Relaxed structures: Pnma LaYO3(110) on Pnma SrZnO2(001)

1 cell of LaYO3(110) on 3 of SrZnO2(001), with [001] along [100]; the film is strained by −1.3% and −4.2% in the plane and +2.4% along its normal. The learned potential PET-MAD placed the film on the substrate, for up to three pairs of terminations. DFT then relaxed up to 6 Å on each side of the interface, with the rest of the substrate held and the rest of the film rigid, and the same atoms of each slab alone.

The interface (16 La, 96 O, 24 Sr, 16 Y and 24 Zn atoms), relaxed in r2SCAN+rVV10:
176
Lattice="0 5.7911 0 -9.9988 0 0 0 0 56" pbc="T T F"
O -7.498 4.408 6.817
O -4.165 4.408 6.817
O -0.833 4.408 6.817
Zn -9.165 3.937 7.515
Zn -5.832 3.937 7.515
Zn -2.499 3.937 7.515
Sr -7.499 0.884 7.77
Sr -4.166 0.884 7.77
Sr -0.833 0.884 7.77
O -9.166 2.442 8.816
O -5.834 2.442 8.816
O -2.501 2.442 8.816
O -9.167 5.423 9.14
O -5.834 5.423 9.14
O -2.501 5.423 9.14
Sr -7.499 3.903 10.255
Sr -4.166 3.903 10.255
Sr -0.833 3.903 10.255
Zn -9.165 1.105 10.378
Zn -5.832 1.105 10.378
Zn -2.499 1.105 10.378
O -7.498 1.493 11.354
O -4.165 1.493 11.354
O -0.832 1.493 11.354
O -9.165 4.286 12.241
O -5.833 4.286 12.241
O -2.5 4.286 12.241
Sr -9.165 1.783 13.273
Sr -5.833 1.783 13.273
Sr -2.5 1.783 13.273
Zn -7.499 4.606 13.259
Zn -4.166 4.606 13.259
Zn -0.833 4.606 13.259
O -7.499 0.29 14.528
O -4.166 0.29 14.528
O -0.833 0.29 14.528
O -7.499 3.185 14.7
O -4.166 3.185 14.7
O -0.833 3.185 14.7
Zn -7.499 1.711 15.97
Zn -4.166 1.711 15.97
Zn -0.833 1.711 15.97
Sr -9.165 4.679 15.956
Sr -5.833 4.679 15.956
Sr -2.5 4.679 15.956
O -9.165 1.391 16.987
O -5.833 1.391 16.987
O -2.5 1.391 16.987
O -7.499 4.4 17.9
O -4.166 4.4 17.9
O -0.833 4.4 17.9
Sr -7.499 1.112 18.932
Sr -4.166 1.112 18.932
Sr -0.833 1.112 18.932
Zn -9.165 4.08 18.918
Zn -5.833 4.08 18.918
Zn -2.5 4.08 18.918
O -9.165 2.606 20.187
O -5.833 2.606 20.187
O -2.5 2.606 20.187
O -9.165 5.501 20.36
O -5.833 5.501 20.36
O -2.5 5.501 20.36
Zn -9.165 1.185 21.629
Zn -5.833 1.185 21.629
Zn -2.5 1.185 21.629
Sr -7.499 4.008 21.615
Sr -4.166 4.008 21.615
Sr -0.833 4.008 21.615
O -7.499 1.505 22.646
O -4.166 1.505 22.646
O -0.833 1.505 22.646
O -9.189 4.302 23.517
O -2.463 4.296 23.53
O -5.861 4.306 23.605
Sr -2.457 1.845 24.509
Zn -4.125 4.569 24.489
Sr -5.909 1.784 24.587
Zn -7.611 4.638 24.605
Zn -0.797 4.683 24.593
Sr -9.135 1.828 24.678
O -4.056 0.26 25.724
O -7.589 0.292 25.881
O -0.85 0.358 25.898
O -7.512 3.185 26.033
O -4.191 3.166 25.959
O -0.796 3.313 26.005
Sr -5.833 4.738 26.945
Zn -4.101 1.581 27.054
Zn -0.873 1.793 27.205
Sr -2.448 4.696 27.325
Sr -9.174 4.757 27.572
Zn -7.447 2.123 27.722
O -5.79 1.126 28.197
O -2.546 2.077 28.23
O -9.306 2.024 28.348
O -6.864 3.675 29.025
O -4.098 4.862 29.174
O -1.098 5.48 29.287
La -4.453 2.625 29.572
Y -0.638 1.819 30.108
Y -6.137 5.407 30.132
O -7.949 0.37 31.07
La -2.66 5.174 31.119
O -5.075 1.165 31.18
O -2.553 2.795 31.255
O -9.573 3.179 31.649
O -5.331 3.988 31.798
O -0.853 0.622 31.923
La -7.373 2.434 31.853
Y -9.211 5.179 32.617
Y -4.125 2.253 32.846
O -3.273 0.344 33.391
La -0.915 2.223 33.691
O -6.003 1.595 33.771
O -7.617 4.081 33.837
O -8.885 1.165 34.021
La -5.568 5.147 34.187
O -0.58 4.468 34.286
O -3.521 3.405 34.595
Y -7.441 2.338 35.256
Y -2.44 5.233 35.258
O -1.335 1.262 35.902
O -4.312 0.197 36.217
La -9.287 5.324 36.267
O -5.94 3.457 36.464
O -7.251 0.552 36.572
La -3.895 2.427 36.772
O -8.879 3.098 36.823
O -1.857 4.145 37.135
Y -0.748 2.339 37.784
Y -5.747 5.232 37.785
O -9.639 0.53 38.435
O -2.616 1.581 38.746
La -7.601 2.248 38.797
O -4.245 4.126 39.002
O -5.552 1.223 39.099
La -2.204 5.146 39.303
O -7.182 4.477 39.353
O -0.16 3.416 39.665
Y -4.054 2.338 40.313
Y -9.052 5.233 40.315
O -7.947 1.262 40.959
O -0.925 0.197 41.274
La -5.9 5.324 41.324
O -2.553 3.457 41.522
O -3.864 0.552 41.63
La -0.507 2.427 41.829
O -5.492 3.098 41.881
O -8.468 4.145 42.193
Y -7.36 2.339 42.842
Y -2.36 5.232 42.842
O -6.252 0.53 43.493
O -9.22 1.566 43.782
La -4.188 2.261 43.825
O -0.867 4.05 44.021
O -2.15 1.249 44.123
La -8.859 5.135 44.339
O -3.817 4.492 44.376
O -6.689 3.402 44.717
Y -5.675 5.247 45.327
Y -0.62 2.282 45.425
O -4.529 1.269 46.009
La -2.523 5.209 46.343
O -7.511 0.235 46.421
O -0.4 0.324 46.423
O -9.027 3.493 46.449
O -2.031 3.086 46.935
La -6.941 2.507 46.973
O -4.963 4.051 47.205
Y -8.966 5.133 47.736
Y -3.759 2.147 47.816
O -3.197 0.161 48.487
O -5.685 1.561 48.821
O -7.373 4.244 48.847
La -5.356 5.205 49.196

The strained slab of Pnma LaYO3(110) alone (16 La, 48 O and 16 Y atoms), relaxed in r2SCAN+rVV10:
80
Lattice="0 5.7911 0 -9.9988 0 0 0 0 33.6" pbc="T T F"
La -4.39 2.338 6.742
O -2.376 1.292 6.982
O -4.151 4.521 6.992
O -6.615 3.057 7.36
Y -6.072 5.052 8.004
Y -0.812 2.199 8.094
O -4.859 1.137 8.676
O -7.804 0.196 8.889
La -2.877 5.394 8.871
O -2.353 3.092 9.316
O -0.788 0.594 9.415
O -9.434 3.22 9.436
La -7.284 2.317 9.508
O -5.283 4.144 9.806
Y -9.19 5.178 10.417
Y -4.131 2.347 10.523
O -3.134 0.5 11.136
O -5.985 1.601 11.475
La -0.944 2.236 11.496
O -7.659 4.137 11.715
O -8.93 1.153 11.822
La -5.614 5.158 12.015
O -0.597 4.461 12.05
O -3.539 3.42 12.349
Y -7.442 2.342 13.005
Y -2.441 5.237 13.007
O -1.336 1.265 13.651
O -4.313 0.201 13.966
La -9.288 5.328 14.016
O -5.941 3.46 14.214
O -7.252 0.556 14.322
La -3.896 2.43 14.521
O -8.88 3.101 14.572
O -1.858 4.148 14.884
Y -0.749 2.342 15.534
Y -5.748 5.236 15.534
O -9.64 0.533 16.184
O -2.617 1.585 16.495
La -7.603 2.252 16.546
O -5.553 1.226 16.848
O -4.246 4.13 16.751
O -7.184 4.481 17.103
La -2.206 5.149 17.052
O -0.161 3.42 17.415
Y -4.055 2.342 18.063
Y -9.053 5.237 18.064
O -7.948 1.265 18.708
O -0.926 0.201 19.023
La -5.901 5.328 19.073
O -2.554 3.46 19.271
O -3.865 0.556 19.379
La -0.509 2.43 19.578
O -5.493 3.101 19.63
O -8.47 4.148 19.942
Y -7.361 2.342 20.591
Y -2.361 5.236 20.592
O -6.253 0.533 21.242
O -9.222 1.569 21.531
La -4.189 2.265 21.574
O -0.868 4.054 21.77
O -2.152 1.252 21.872
O -3.818 4.496 22.125
La -8.86 5.139 22.089
O -6.69 3.406 22.466
Y -5.676 5.251 23.077
Y -0.621 2.286 23.174
O -4.53 1.273 23.758
La -2.524 5.212 24.092
O -7.512 0.238 24.17
O -0.401 0.328 24.172
O -9.028 3.497 24.198
La -6.942 2.51 24.722
O -2.032 3.089 24.684
O -4.965 4.054 24.955
Y -8.968 5.137 25.486
Y -3.76 2.151 25.565
O -3.198 0.164 26.237
O -5.686 1.564 26.57
O -7.374 4.248 26.597
La -5.357 5.208 26.945
